Relaxed structures from a DFT study of an ordered monolayer of the sulfonic acid C18H38O3S (R-SO3H → RSO3* + ½ H2, R = octadecyl) on bare Ru(0001)

They can include metastable forms, forms that only their symmetry keeps from distorting, and reference structures, such as a clean host or a free molecule. Many lattices were held, and may come from another functional. Learned potentials proposed many of the starting structures, and made any amorphous part.

A slab (36 C, 74 H, 6 O, 28 Ru and 2 S atoms), relaxed in rev-vdW-DF2 with the first 14 atoms held:
146
Lattice="-9.4395 2.3357 0 0 -4.6713 0 0 0 54" pbc="T T F"
Ru -5.394 -3.114 1
Ru -2.697 -3.114 1
Ru 0 -3.114 1
Ru -6.742 -0.779 1
Ru -4.045 -0.779 1
Ru -1.349 -0.779 1
Ru -8.091 1.557 1
Ru -1.349 -3.893 3.126
Ru -8.091 -1.557 3.126
Ru -5.394 -1.557 3.126
Ru -2.697 -1.557 3.126
Ru 0 -1.557 3.126
Ru -6.742 0.779 3.126
Ru -4.045 0.779 3.126
Ru -5.387 -3.119 5.278
Ru -2.698 -3.116 5.29
Ru -9.433 -0.782 5.274
Ru -6.744 -0.783 5.271
Ru -4.043 -0.777 5.287
Ru -1.349 -0.781 5.283
Ru -8.087 1.56 5.268
Ru -1.331 -3.897 7.323
Ru -8.089 -1.56 7.293
Ru -5.406 -1.562 7.324
Ru -2.694 -1.552 7.342
Ru -9.413 0.786 7.332
Ru -6.767 0.764 7.326
Ru -4.042 0.764 7.343
O -1.281 -3.748 9.488
O -5.449 -1.722 9.506
O -6.703 0.821 9.529
O -2.525 -1.599 9.583
O -0.041 -1.613 9.556
O -4.214 0.795 9.565
S -5.454 -3.148 9.921
S -1.286 -2.329 9.934
H -6.819 -1.367 11.601
C -5.503 -3.071 11.7
C -1.221 -2.53 11.707
H -0.305 -3.129 11.829
H -2.086 -3.171 11.934
H -4.567 -2.564 11.987
H -0.721 -0.454 11.992
H -7.641 1.782 11.961
H -5.474 0.558 12.061
C -6.732 -2.303 12.185
H -3.147 -0.374 12.426
C -1.167 -1.274 12.575
C -2.505 -0.848 13.194
H -0.463 -1.482 13.401
H -3.048 -1.751 13.533
H -7.821 -0.183 13.557
C -6.635 -1.981 13.676
H -5.675 -1.462 13.873
H -8.744 -1.621 14.016
H -1.758 -3.688 14.103
C -7.779 -1.102 14.175
H -6.601 -2.917 14.267
C -2.304 0.069 14.405
H -4.269 0.994 14.435
H -1.636 -0.445 15.124
C -3.588 0.469 15.133
H -4.126 -0.444 15.455
H -8.801 1.101 15.527
C -7.641 -0.719 15.647
H -6.668 -0.212 15.803
H -0.3 -2.658 16
H -2.792 -2.397 16.023
C -8.765 0.184 16.149
H -7.605 -1.638 16.265
C -3.318 -3.316 16.352
H -5.281 -2.406 16.453
H -2.617 -3.837 17.032
C -4.575 -2.924 17.13
H -0.344 0.06 17.484
H -5.098 0.831 17.469
C -8.615 0.579 17.616
H -7.641 1.088 17.762
H -1.272 -1.363 17.976
H -3.759 -1.117 17.998
C -0.3 -0.851 18.115
H -8.576 -0.334 18.242
C -4.284 -2.031 18.338
H -6.242 -1.115 18.443
H -3.578 -2.551 19.016
C -5.535 -1.632 19.121
H -1.312 -3.301 19.449
H -6.059 -2.545 19.466
C -0.143 -0.445 19.579
H -8.608 -2.271 19.716
H -2.237 -0.051 19.948
H -4.71 0.177 19.979
C -1.264 -4.21 20.081
H -0.098 -1.354 20.21
C -5.24 -0.734 20.324
H -7.194 0.193 20.422
H -4.537 -1.251 21.005
C -6.49 -0.324 21.103
H -2.282 -1.993 21.43
H -7.02 -1.234 21.45
C -1.101 -3.803 21.545
H -0.128 -3.288 21.676
H -3.195 -3.422 21.933
H -5.662 -3.187 21.957
C -2.224 -2.903 22.058
H -1.047 -0.042 22.174
C -6.193 0.575 22.303
H -8.144 1.508 22.4
H -5.492 0.056 22.985
C -7.443 0.987 23.081
H -3.24 -0.696 23.431
H -7.976 0.078 23.424
C -2.047 -2.5 23.522
H -1.076 -1.981 23.644
H -4.138 -2.133 23.938
H -6.613 -1.881 23.945
H -1.982 -3.413 24.146
C -3.169 -1.609 24.054
C -7.147 -2.79 24.285
H -9.095 -1.855 24.374
H -6.449 1.358 24.968
C -8.401 -2.382 25.057
H -8.938 1.378 25.387
C -2.976 -1.211 25.517
H -4.2 0.572 25.453
H -2.014 -0.676 25.627
H -7.574 -0.589 25.946
H -5.067 -0.882 25.961
H -2.886 -2.126 26.136
C -4.105 -0.343 26.07
H -0.612 -2.879 26.34
C -8.117 -1.498 26.272
H -7.431 -2.03 26.961
C -9.38 -1.089 27.029
H -0.491 -4.334 27.333
H -5.219 -2.876 27.486
C -3.909 0.053 27.534
H -2.966 0.623 27.634
H -6.014 0.304 28.041
H -8.548 0.688 27.985
H -3.78 -0.86 28.145
C -5.074 0.878 28.081
C -9.094 -0.23 28.26
H -0.583 -2.262 28.77
H -8.476 -0.778 28.99
H -4.909 1.18 29.127

A slab (36 C, 74 H, 6 O, 28 Ru and 2 S atoms), relaxed in rev-vdW-DF2 with the first 14 atoms held:
146
Lattice="-9.4395 2.3357 0 0 -4.6713 0 0 0 54" pbc="T T F"
Ru -5.394 -3.114 1
Ru -2.697 -3.114 1
Ru 0 -3.114 1
Ru -6.742 -0.779 1
Ru -4.045 -0.779 1
Ru -1.349 -0.779 1
Ru -8.091 1.557 1
Ru -1.349 -3.893 3.126
Ru -8.091 -1.557 3.126
Ru -5.394 -1.557 3.126
Ru -2.697 -1.557 3.126
Ru 0 -1.557 3.126
Ru -6.742 0.779 3.126
Ru -4.045 0.779 3.126
Ru -5.392 -3.121 5.275
Ru -2.695 -3.12 5.288
Ru -9.437 -0.787 5.267
Ru -6.743 -0.786 5.269
Ru -4.042 -0.782 5.288
Ru -1.352 -0.782 5.275
Ru -8.092 1.554 5.263
Ru -8.111 -1.559 7.297
Ru -5.413 -1.567 7.325
Ru -2.664 -1.565 7.349
Ru -9.408 0.781 7.295
Ru -6.786 0.759 7.344
Ru -4.05 0.763 7.335
Ru -1.319 -3.889 7.364
O -1.37 -3.791 9.502
O -5.467 -1.712 9.475
O -2.55 -1.617 9.479
O -4.239 0.8 9.493
H -9.063 0.657 9.635
O -6.702 0.842 9.555
S -5.444 -3.128 9.941
S -1.712 -2.556 10.287
C -0.145 -1.779 10.613
H -0.377 -0.765 10.969
H -7.734 -0.31 11.288
O -2.295 -2.857 11.579
H -9.139 -1.326 11.6
C -8.785 -0.281 11.618
C -5.354 -2.97 11.714
H -4.664 -2.12 11.815
H -3.995 0.045 11.942
H -6.365 -2.651 12.022
C -4.812 0.516 12.512
H -5.602 -0.234 12.681
C -8.869 0.259 13.047
H -8.341 1.23 13.09
H -0.484 -1.871 13.309
H -3.609 -2.76 13.603
H -7.371 -1.199 13.599
C -4.256 1.051 13.84
H -2.677 -0.417 13.985
C -8.248 -0.703 14.062
H -8.964 -1.514 14.296
H -5.083 -3.231 14.466
C -3.424 0.057 14.652
H -4.059 -0.76 15.046
H -7.135 0.834 15.077
C -7.775 -0.028 15.346
H -2.055 -3.115 15.382
H -6.229 -1.499 15.654
C -2.702 -3.911 15.805
H -8.639 0.398 15.893
H -1.114 -0.687 16.062
C -6.985 -0.962 16.261
H -3.446 -3.386 16.437
H -7.651 -1.743 16.675
C -1.856 -0.154 16.69
H -5.622 0.557 16.962
H -2.496 -0.94 17.136
H -0.477 -3.293 17.348
C -6.271 -0.23 17.393
H -4.708 -1.702 17.644
C -1.129 -4.065 17.801
H -7.014 0.304 18.018
H -8.995 1.489 18.118
C -5.43 -1.147 18.277
H -1.871 -3.51 18.409
H -6.078 -1.916 18.741
C -0.294 -0.284 18.723
H -4.017 0.369 18.893
H -0.946 -1.048 19.189
H -8.343 -1.081 19.346
C -4.672 -0.39 19.364
H -3.112 -1.862 19.65
C -9 -1.839 19.814
H -5.393 0.179 19.984
H -7.44 1.37 20.151
C -3.836 -1.292 20.268
H -0.297 -3.602 20.413
H -4.489 -2.051 20.741
C -8.171 1.95 20.749
H -2.422 0.23 20.873
H -8.828 1.199 21.228
H -6.77 -1.182 21.345
C -3.083 -0.521 21.349
H -1.53 -1.992 21.672
C -7.428 -1.932 21.826
H -3.808 0.059 21.953
H -5.865 1.281 22.169
C -2.26 -1.413 22.274
H -8.157 -1.35 22.424
H -2.921 -2.165 22.748
C -6.597 -2.808 22.763
H -0.857 0.118 22.882
H -7.253 1.113 23.247
H -5.197 -1.266 23.353
C -1.519 -0.632 23.356
H -9.403 0.24 23.701
C -5.857 -2.012 23.837
H -2.251 -0.05 23.951
H -4.289 -3.461 24.202
C -0.699 -1.515 24.294
H -6.589 -1.424 24.426
C -5.031 -2.88 24.786
H -1.362 -2.266 24.766
H -8.745 -2.311 24.906
H -5.689 1.041 25.265
H -3.65 -1.324 25.384
C -9.408 1.61 25.379
H -7.84 0.164 25.742
C -4.31 -2.073 25.865
H -0.708 -0.145 25.965
H -2.732 -3.503 26.259
C -8.592 0.732 26.326
H -5.055 -1.49 26.441
C -3.489 -2.928 26.829
H -9.253 -0.029 26.784
H -7.229 -2.389 26.965
H -4.145 0.989 27.303
H -2.134 -1.358 27.439
C -7.886 1.522 27.427
H -6.306 0.069 27.819
C -2.789 -2.111 27.916
H -8.64 2.087 28.007
H -1.201 -3.546 28.342
C -7.071 0.639 28.372
H -3.548 -1.537 28.481
C -1.972 -2.969 28.881
H -7.716 -0.092 28.888
H -6.554 1.235 29.141
H -2.614 -3.693 29.41
H -1.461 -2.355 29.639

A slab (36 C, 74 H, 6 O, 28 Ru and 2 S atoms), relaxed in rev-vdW-DF2 with the first 14 atoms held:
146
Lattice="-9.4395 2.3357 0 0 -4.6713 0 0 0 54" pbc="T T F"
Ru -5.394 -3.114 1
Ru -2.697 -3.114 1
Ru 0 -3.114 1
Ru -6.742 -0.779 1
Ru -4.045 -0.779 1
Ru -1.349 -0.779 1
Ru -8.091 1.557 1
Ru -1.349 -3.893 3.126
Ru -8.091 -1.557 3.126
Ru -5.394 -1.557 3.126
Ru -2.697 -1.557 3.126
Ru 0 -1.557 3.126
Ru -6.742 0.779 3.126
Ru -4.045 0.779 3.126
Ru -5.39 -3.111 5.297
Ru -2.697 -3.121 5.27
Ru -9.438 -0.785 5.27
Ru -6.737 -0.78 5.298
Ru -4.054 -0.779 5.284
Ru -1.349 -0.775 5.256
Ru -8.081 1.559 5.281
Ru -1.347 -3.9 7.286
Ru -8.106 -1.562 7.341
Ru -2.671 -1.571 7.307
Ru -0.021 -1.55 7.301
Ru -6.741 0.784 7.344
Ru -4.027 0.772 7.347
Ru -5.39 -1.568 7.359
O -9.422 0.773 9.447
O -2.701 -1.558 9.456
O -6.932 0.762 9.549
O -5.189 -1.542 9.607
O -8.202 -1.368 9.597
O -3.921 0.583 9.616
S -8.194 0.079 9.92
S -3.92 -0.861 9.951
H -0.972 -2.685 11.501
C -3.672 -1 11.716
C -8.332 0.244 11.685
H -2.662 -0.58 11.85
H -8.326 1.337 11.835
H -3.612 -2.088 11.882
H -5.342 0.357 12.018
H -7.415 -0.176 12.114
C -0.159 -2.742 12.249
H -9.408 -1.479 12.428
C -4.71 -0.324 12.617
H -6.273 -1.834 12.739
H -0.984 -1.047 13.3
H -4.174 0.32 13.337
C -5.568 -1.311 13.416
C -0.601 -2.056 13.546
H -2.46 -3.155 13.614
H -4.917 -2.1 13.838
H -6.881 0.241 14.18
H -9.167 0.443 14.205
C -1.665 -2.836 14.315
C -6.307 -0.623 14.564
H -1.217 -3.768 14.71
H -8.033 -1.93 14.696
H -2.837 -1.172 15.051
H -5.554 -0.19 15.253
C -7.239 -1.534 15.362
C -2.291 -2.043 15.463
H -4.016 -3.328 15.692
H -6.675 -2.415 15.724
H -1.487 -1.622 16.099
H -8.435 0.07 16.189
C -3.233 -2.875 16.332
C -7.877 -0.815 16.551
H -0.149 -4.464 16.737
H -2.672 -3.725 16.767
H -4.487 -1.248 17.018
H -7.074 -0.415 17.201
C -8.809 -1.688 17.39
C -3.903 -2.082 17.454
H -5.593 1.263 17.709
H -8.241 -2.543 17.805
H -0.633 -2.419 18.106
H -3.123 -1.608 18.083
C -4.813 -2.935 18.339
C -0.039 -3.253 18.528
H -1.701 0.057 18.789
H -4.226 0.902 18.772
H -6.088 -1.328 19.036
H -8.698 -0.442 19.155
C -0.935 -4.116 19.415
C -5.485 -2.151 19.467
H -7.135 1.147 19.745
H -0.334 -0.26 19.863
H -2.239 -2.52 20.075
H -4.707 -1.663 20.086
C -6.371 -3.015 20.366
C -1.626 -3.324 20.525
H -3.263 -0.035 20.824
H -5.761 0.849 20.816
H -7.685 -1.425 21.022
H -0.858 -2.81 21.138
C -2.501 0.488 21.436
C -7.066 -2.224 21.474
H -8.702 1.063 21.78
H -1.884 -0.31 21.894
H -3.832 -2.601 22.079
H -6.303 -1.703 22.085
C -7.939 1.588 22.389
C -3.199 -3.385 22.537
H -7.321 0.793 22.85
H -4.808 -0.122 22.866
H -9.252 -1.484 23.024
H -2.438 -2.846 23.136
C -8.634 -2.277 23.487
C -4.051 0.422 23.466
H -0.839 -1.31 23.817
H -3.415 -0.36 23.926
H -5.386 -2.67 24.109
H -7.869 -1.749 24.09
C -0.066 -0.787 24.416
C -4.753 -3.455 24.567
H -6.387 -0.163 24.884
H -8.889 0.751 24.875
H -1.358 -3.842 25.054
H -3.994 -2.917 25.169
C -0.744 0.03 25.516
C -5.609 0.347 25.488
H -2.395 -1.325 25.865
H -4.985 -0.46 25.917
H -9.408 -1.783 26.109
H -6.86 -2.703 26.189
C -1.617 -0.801 26.455
C -6.278 1.13 26.618
H -1.005 -1.597 26.921
H -7.964 -0.197 26.852
H -2.89 -3.841 27.079
H -5.498 -3.077 27.253
C -2.286 0.032 27.55
C -7.194 0.273 27.493
H -3.967 -1.309 27.924
H -6.611 -0.56 27.927
H -1.505 -4.121 28.138
H -8.47 1.896 28.204
C -3.167 -0.796 28.484
C -7.873 1.063 28.612
H -2.578 -1.572 29.002
H -8.545 0.426 29.208
H -3.646 -0.17 29.253
H -7.128 1.496 29.3

A slab (18 C, 37 H, 3 O, 16 Ru and 1 S atoms), relaxed in rev-vdW-DF2 with the first 8 atoms held:
75
Lattice="-5.394 0 0 0 -4.6713 0 0 0 54" pbc="T T F"
Ru -2.697 -3.114 1
Ru 0 -3.114 1
Ru -4.045 -0.779 1
Ru -1.349 -0.779 1
Ru -4.045 -3.893 3.126
Ru -1.349 -3.893 3.126
Ru -2.697 -1.557 3.126
Ru 0 -1.557 3.126
Ru -5.386 -3.121 5.269
Ru -2.705 -3.12 5.272
Ru -4.044 -0.776 5.27
Ru -1.349 -0.791 5.279
Ru -4.045 -3.904 7.301
Ru -1.349 -3.909 7.32
Ru -5.374 -1.559 7.332
Ru -2.718 -1.559 7.344
O -1.333 -3.778 9.504
O -0.093 -1.636 9.533
O -2.587 -1.652 9.6
S -1.328 -2.356 9.94
H -4.998 -3.869 11.419
C -1.23 -2.473 11.718
H -2.084 -3.108 12.005
C -5.281 -3.079 12.14
H -4.502 -2.3 12.069
H -1.39 -1.458 12.116
H -3.545 -0.182 13.203
C -5.327 -3.679 13.546
H -0.67 -4.504 13.567
C -3.964 -4.205 14
H -3.262 -3.355 14.106
H -0.301 -2.929 14.274
H -2.157 -1.377 14.971
H -4.684 -1.191 15.188
C -4.014 -0.319 15.31
C -2.641 -0.797 15.783
H -1.985 -4.594 15.96
H -4.477 -4.365 16.099
H -0.81 -2.665 16.724
H -3.335 -2.543 16.858
C -2.698 -1.657 17.046
C -1.324 -2.113 17.536
H -0.692 -1.227 17.743
H -3.206 -1.09 17.852
H -4.882 -3.988 18.471
H -2.011 -3.886 18.571
C -1.387 -2.996 18.782
C -0.013 -3.443 19.282
H -4.784 -2.553 19.494
H -1.911 -2.45 19.592
H -3.564 -0.638 20.222
H -0.694 -0.55 20.314
C -0.076 -4.328 20.526
C -4.094 -0.095 21.03
H -3.477 -3.871 21.24
H -0.605 -3.784 21.334
H -2.249 -1.96 21.982
H -4.773 -1.869 22.07
C -4.155 -0.974 22.278
C -2.78 -1.41 22.785
H -2.162 -0.514 22.99
H -4.684 -0.427 23.083
H -0.945 -3.285 23.776
H -3.461 -3.177 23.835
C -2.846 -2.28 24.04
C -1.474 -2.708 24.561
H -0.853 -1.811 24.743
H -3.381 -1.727 24.837
H -5.011 -4.543 25.593
H -2.165 -4.44 25.658
C -1.543 -3.543 25.841
C -0.166 -3.964 26.356
H -4.943 -3.085 26.604
H -2.07 -2.964 26.623
H -0.242 -4.588 27.26

A slab (18 C, 37 H, 3 O, 16 Ru and 1 S atoms), relaxed in rev-vdW-DF2 with the first 8 atoms held:
75
Lattice="2.697 4.6713 0 -2.697 4.6713 0 0 0 54" pbc="T T F"
Ru 0 1.557 1
Ru -1.348 3.893 1
Ru 1.348 3.893 1
Ru 0 6.228 1
Ru 0 3.114 3.126
Ru -1.349 5.45 3.126
Ru 1.348 5.45 3.126
Ru 0 7.786 3.126
Ru -0.005 1.557 5.277
Ru -1.347 3.893 5.281
Ru 1.35 3.897 5.275
Ru 0.003 6.224 5.274
Ru -0.007 3.126 7.339
Ru -1.354 5.44 7.331
Ru 1.347 5.45 7.294
Ru 0.011 7.785 7.323
O -1.387 5.576 9.545
O -0.07 7.682 9.504
O 0.148 3.094 9.598
S -1.322 7.006 9.941
H 0.733 6.03 11.427
C -1.177 7.004 11.72
H 1.758 3.377 11.975
H 0.528 2.085 12.128
H -0.485 5.011 12.204
C -0.078 6.039 12.179
H 2.243 5.178 13.293
H 0.994 7.428 13.431
C 0.5 6.441 13.536
C 1.506 5.428 14.083
H 0.985 4.478 14.315
H -0.311 6.587 14.275
H 0.095 2.186 15.067
H -1.447 4.596 15.074
C -0.443 1.25 15.32
C -2.145 4.904 15.877
H 1.528 6.199 16.108
H 0.01 8.654 16.171
H 0.326 4.073 16.828
H -0.797 6.342 16.762
C -1.345 5.428 17.067
C -0.356 4.411 17.633
H -2.04 5.75 17.867
H -0.907 3.506 17.957
H 1.025 5.849 18.473
H -0.574 8.244 18.585
C 0.466 4.95 18.802
C 1.444 3.931 19.384
H -0.217 5.301 19.6
H 0.882 3.037 19.723
H 0.137 0.699 20.207
H -1.472 3.093 20.341
C 2.27 4.478 20.547
C 0.547 8.131 21.137
H 1.591 4.84 21.342
H -0.018 7.243 21.482
H -0.761 4.904 21.953
H 0.336 2.635 22.101
C -1.324 4.014 22.297
C -0.348 2.999 22.892
H -2.004 4.378 23.09
H -0.911 2.109 23.236
H 1.029 4.452 23.712
H -0.55 6.873 23.878
C 0.469 3.56 24.056
C 1.446 2.553 24.66
H -0.218 3.923 24.844
H 0.889 1.654 24.989
H 0.1 8.68 25.515
H 1.237 6.413 25.684
C -0.456 7.781 25.842
C 0.515 6.763 26.439
H 1.537 3.456 26.621
H -0.024 5.877 26.814
H 1.087 7.188 27.279

A slab (18 C, 37 H, 3 O, 16 Ru and 1 S atoms), relaxed in rev-vdW-DF2 with the first 8 atoms held:
75
Lattice="2.697 4.6713 0 -2.697 4.6713 0 0 0 54" pbc="T T F"
Ru 0 1.557 1
Ru -1.348 3.893 1
Ru 1.348 3.893 1
Ru 0 6.228 1
Ru 0 3.114 3.126
Ru -1.349 5.45 3.126
Ru 1.348 5.45 3.126
Ru 0 7.786 3.126
Ru 0.004 1.557 5.277
Ru -1.349 3.897 5.276
Ru 1.347 3.893 5.282
Ru -0.002 6.224 5.274
Ru 0.008 3.126 7.339
Ru -1.346 5.45 7.294
Ru 1.354 5.439 7.332
Ru -0.01 7.785 7.322
O 1.387 5.577 9.55
O 0.07 7.683 9.502
O -0.148 3.096 9.599
S 1.322 7.009 9.942
H -0.737 6.041 11.42
C 1.171 7.015 11.72
H -1.76 3.392 11.967
H -0.537 2.095 12.135
H 0.47 5.031 12.224
C 0.066 6.059 12.18
H -2.267 5.213 13.287
H -1.02 7.465 13.401
C -0.527 6.48 13.526
C -1.536 5.474 14.078
H -1.017 4.527 14.327
H 0.277 6.638 14.271
H -0.124 2.25 15.036
H 1.398 4.673 15.063
C 0.406 1.314 15.304
C 2.099 4.979 15.865
H -1.569 6.267 16.094
H -0.065 8.726 16.164
H 0.766 6.436 16.748
H -0.39 4.187 16.82
C 1.304 5.516 17.054
C 0.303 4.51 17.621
H 0.843 3.594 17.937
H 2.002 5.831 17.853
H -1.045 5.968 18.483
H 0.511 8.385 18.577
C -0.501 5.055 18.801
C -1.497 4.049 19.377
H 0.192 5.385 19.599
H -0.952 3.141 19.704
H -0.151 0.842 20.221
H 1.397 3.266 20.329
C -2.307 4.603 20.548
C -0.61 8.274 21.127
H -1.618 4.938 21.347
H -0.069 7.364 21.458
H 0.733 5.068 21.965
H -0.409 2.82 22.098
C 1.279 4.163 22.297
C 0.287 3.163 22.889
H 1.971 4.507 23.09
H 0.833 2.257 23.221
H -1.059 4.634 23.73
H 0.484 7.07 23.881
C -0.513 3.728 24.062
C -1.503 2.732 24.663
H 0.185 4.072 24.849
H -0.959 1.821 24.982
H -0.132 8.872 25.534
H -1.296 6.616 25.691
C 0.413 7.963 25.853
C -0.569 6.954 26.447
H -1.571 3.623 26.631
H -0.04 6.06 26.817
H 1.563 2.71 27.29

A slab (18 C, 37 H, 3 O, 20 Ru and 1 S atoms), relaxed in rev-vdW-DF2 with the first 10 atoms held:
79
Lattice="-6.7425 -2.3357 0 0 -4.6713 0 0 0 54" pbc="T T F"
Ru -4.045 -5.45 1
Ru -5.394 -3.114 1
Ru -2.697 -3.114 1
Ru 0 -3.114 1
Ru -1.349 -0.779 1
Ru -5.394 -6.228 3.126
Ru -4.045 -3.893 3.126
Ru -1.349 -3.893 3.126
Ru -2.697 -1.557 3.126
Ru 0 -1.557 3.126
Ru -6.742 -5.455 5.28
Ru -4.047 -5.458 5.27
Ru -5.391 -3.121 5.272
Ru -2.694 -3.12 5.277
Ru -1.346 -0.787 5.277
Ru -5.365 -6.23 7.311
Ru -4.074 -3.895 7.309
Ru -1.347 -3.901 7.334
Ru -6.698 -3.909 7.364
Ru -2.739 -1.577 7.357
O -1.37 -4.016 9.508
O -2.604 -1.485 9.575
O -0.108 -1.468 9.605
S -1.365 -0.762 9.963
H -0.122 -3.594 11.631
C -1.431 -0.643 11.739
H -5.283 -3.199 11.82
H -2.439 -4.905 11.92
H -1.401 -1.675 12.121
C -0.338 -4.421 12.331
C -5.782 -2.794 12.72
H -4.538 -5.698 12.777
H -0.761 -3.96 13.242
H -2.996 -2.936 13.293
H -6.018 -3.657 13.373
C -4.852 -1.834 13.466
C -3.62 -2.486 14.091
H -5.428 -6.009 14.273
H -2.492 -5.317 14.272
H -3.937 -3.325 14.74
H -0.925 -2.592 14.758
C -2.785 -1.499 14.91
C -1.536 -2.108 15.544
H -0.353 -0.296 15.579
H -3.422 -5.738 15.707
H -5.578 -4.567 16.15
H -1.831 -2.919 16.238
C -0.666 -1.092 16.283
C -6.171 -4.048 16.929
H -4.96 -2.255 16.924
H -1.27 -0.585 17.062
H -3.456 -4.183 17.529
H -6.484 -4.833 17.643
C -5.282 -3.032 17.644
C -4.053 -3.658 18.301
H -2.832 -1.868 18.312
H -5.877 -2.503 18.414
H -1.341 -3.803 18.919
H -4.377 -4.439 19.015
C -3.164 -2.647 19.025
C -1.945 -3.284 19.69
H -0.702 -1.51 19.74
H -3.764 -2.118 19.791
H -6.007 -5.832 20.329
H -2.281 -4.074 20.388
C -1.053 -2.293 20.439
C -6.594 -5.299 21.103
H -5.322 -3.545 21.159
H -1.651 -1.765 21.209
H -3.903 -5.557 21.676
H -0.21 -3.744 21.8
C -5.672 -4.335 21.852
C -4.463 -5.035 22.475
H -6.246 -3.814 22.642
H -3.141 -3.298 22.555
H -4.816 -5.827 23.161
C -3.521 -4.091 23.221
H -2.652 -4.63 23.631
H -4.035 -3.598 24.062

A slab (18 C, 37 H, 3 O, 20 Ru and 1 S atoms), relaxed in rev-vdW-DF2 with the first 10 atoms held:
79
Lattice="-6.7425 -2.3357 0 0 -4.6713 0 0 0 54" pbc="T T F"
Ru -4.045 -5.45 1
Ru -5.394 -3.114 1
Ru -2.697 -3.114 1
Ru 0 -3.114 1
Ru -1.349 -0.779 1
Ru -5.394 -6.228 3.126
Ru -4.045 -3.893 3.126
Ru -1.349 -3.893 3.126
Ru -2.697 -1.557 3.126
Ru 0 -1.557 3.126
Ru -6.739 -5.451 5.275
Ru -4.047 -5.453 5.277
Ru -5.392 -3.118 5.27
Ru -2.7 -3.12 5.279
Ru -1.346 -0.786 5.266
Ru -1.345 -3.891 7.324
Ru -2.639 -1.552 7.317
Ru -0.041 -1.563 7.315
Ru -5.407 -6.245 7.357
Ru -4.026 -3.896 7.36
O -5.418 -6.38 9.462
O -3.967 -3.72 9.471
S -4.645 -2.681 10.323
H -6.497 -4.101 10.524
O -3.737 -2.016 11.227
C -5.897 -3.54 11.263
H -0.468 -4.172 11.377
H -5.344 -4.263 11.887
C -0.002 -0.223 12.071
H -1.696 -1.559 12.176
H -6.093 -6.654 12.754
H -2.421 -3.894 12.789
C -1.103 -0.932 12.862
H -3.791 -5.846 13.549
C -2.032 -4.6 13.549
H -0.653 -1.61 13.611
H -4.47 -3.486 14.201
C -3.211 -5.248 14.274
H -1.451 -3.986 14.266
H -5.938 -5.409 14.891
C -4.126 -4.227 14.95
H -2.837 -1.293 15.031
C -5.337 -4.854 15.64
H -6.56 -3.065 15.627
H -3.545 -3.646 15.694
C -6.229 -3.836 16.35
H -1.305 -2.667 16.262
H -4.994 -5.613 16.368
H -1.924 -5.004 17.008
C -0.708 -2.124 17.022
H -5.63 -3.295 17.11
H -3.422 -2.264 17.634
H -0.377 -2.892 17.747
C -1.598 -1.104 17.731
H -4.044 -4.608 18.397
C -2.823 -1.728 18.398
H -1.001 -0.568 18.495
H -5.535 -6.54 19.018
C -3.712 -5.383 19.115
H -2.495 -2.501 19.119
C -4.93 -6.016 19.785
H -6.176 -4.244 19.828
H -3.111 -4.849 19.877
H -0.862 -3.899 20.437
C -5.821 -5.022 20.531
H -4.592 -2.132 20.486
C -0.276 -3.355 21.204
H -1.553 -1.604 21.248
H -5.221 -4.487 21.294
H -2.967 -3.616 21.773
H -6.655 -6.464 21.908
C -1.202 -2.39 21.945
C -2.409 -3.09 22.571
H -3.735 -1.358 22.643
H -0.63 -1.862 22.734
H -2.054 -3.88 23.258
C -3.353 -2.146 23.313
H -4.22 -2.685 23.727
H -2.838 -1.646 24.15

A slab (18 C, 37 H, 3 O, 20 Ru and 1 S atoms), relaxed in rev-vdW-DF2 with the first 10 atoms held:
79
Lattice="-6.7425 -2.3357 0 0 -4.6713 0 0 0 54" pbc="T T F"
Ru -4.045 -5.45 1
Ru -5.394 -3.114 1
Ru -2.697 -3.114 1
Ru 0 -3.114 1
Ru -1.349 -0.779 1
Ru -5.394 -6.228 3.126
Ru -4.045 -3.893 3.126
Ru -1.349 -3.893 3.126
Ru -2.697 -1.557 3.126
Ru 0 -1.557 3.126
Ru -4.044 -5.458 5.283
Ru -5.393 -3.122 5.278
Ru -2.694 -3.123 5.279
Ru -0.003 -3.118 5.267
Ru -1.342 -0.782 5.268
Ru -4.044 -3.911 7.335
Ru -1.319 -3.901 7.31
Ru -0.026 -1.565 7.311
Ru -5.434 -6.235 7.355
Ru -2.655 -1.563 7.356
O -4.044 -3.781 9.511
O -5.3 -6.323 9.579
O -2.803 -1.646 9.582
S -4.051 -2.361 9.957
H -2.314 -3.735 11.53
C -4.072 -2.47 11.732
H -4.977 -3.062 11.94
H -1.493 -1.396 12.025
H -4.236 -6.114 12.098
C -2.795 -3.105 12.3
H -6.703 -5.524 12.716
C -1.807 -2.072 12.841
H -3.082 -3.788 13.118
C -0.583 -2.71 13.497
H -6.186 -3.208 13.644
H -2.328 -1.444 13.592
H -4.637 -5.163 14.169
H -0.91 -3.525 14.173
C -6.488 -4.048 14.297
C -5.25 -4.664 14.946
H -4.076 -2.845 14.999
H -0.379 -1.259 15.085
H -5.561 -5.468 15.641
H -2.55 -4.789 15.56
C -4.384 -3.65 15.693
C -3.143 -4.266 16.337
H -1.94 -2.469 16.314
H -4.992 -3.153 16.474
H -0.425 -4.386 16.94
C -2.257 -3.241 17.042
H -3.451 -5.048 17.056
H -6.566 -4.386 17.686
C -1.024 -3.852 17.704
H -2.853 -2.705 17.807
H -5.05 -6.301 18.312
H -1.342 -4.624 18.431
C -0.141 -2.824 18.411
C -5.652 -5.77 19.076
H -4.443 -3.974 19.071
H -0.742 -2.292 19.175
H -2.946 -1.23 19.703
H -5.973 -6.547 19.797
C -4.771 -4.747 19.792
C -3.549 -5.369 20.466
H -2.326 -3.58 20.483
H -5.376 -4.214 20.551
H -0.848 -0.863 21.082
C -2.66 -4.36 21.194
H -3.882 -1.473 21.181
C -1.441 -5.004 21.854
H -0.201 -3.233 21.877
H -3.256 -3.834 21.965
H -5.448 -2.856 22.475
C -0.536 -4.012 22.586
H -1.778 -1.112 22.563
C -6.063 -2.341 23.231
H -1.126 -3.484 23.359
H -5.42 -6.278 23.742
H -6.37 -3.095 23.975
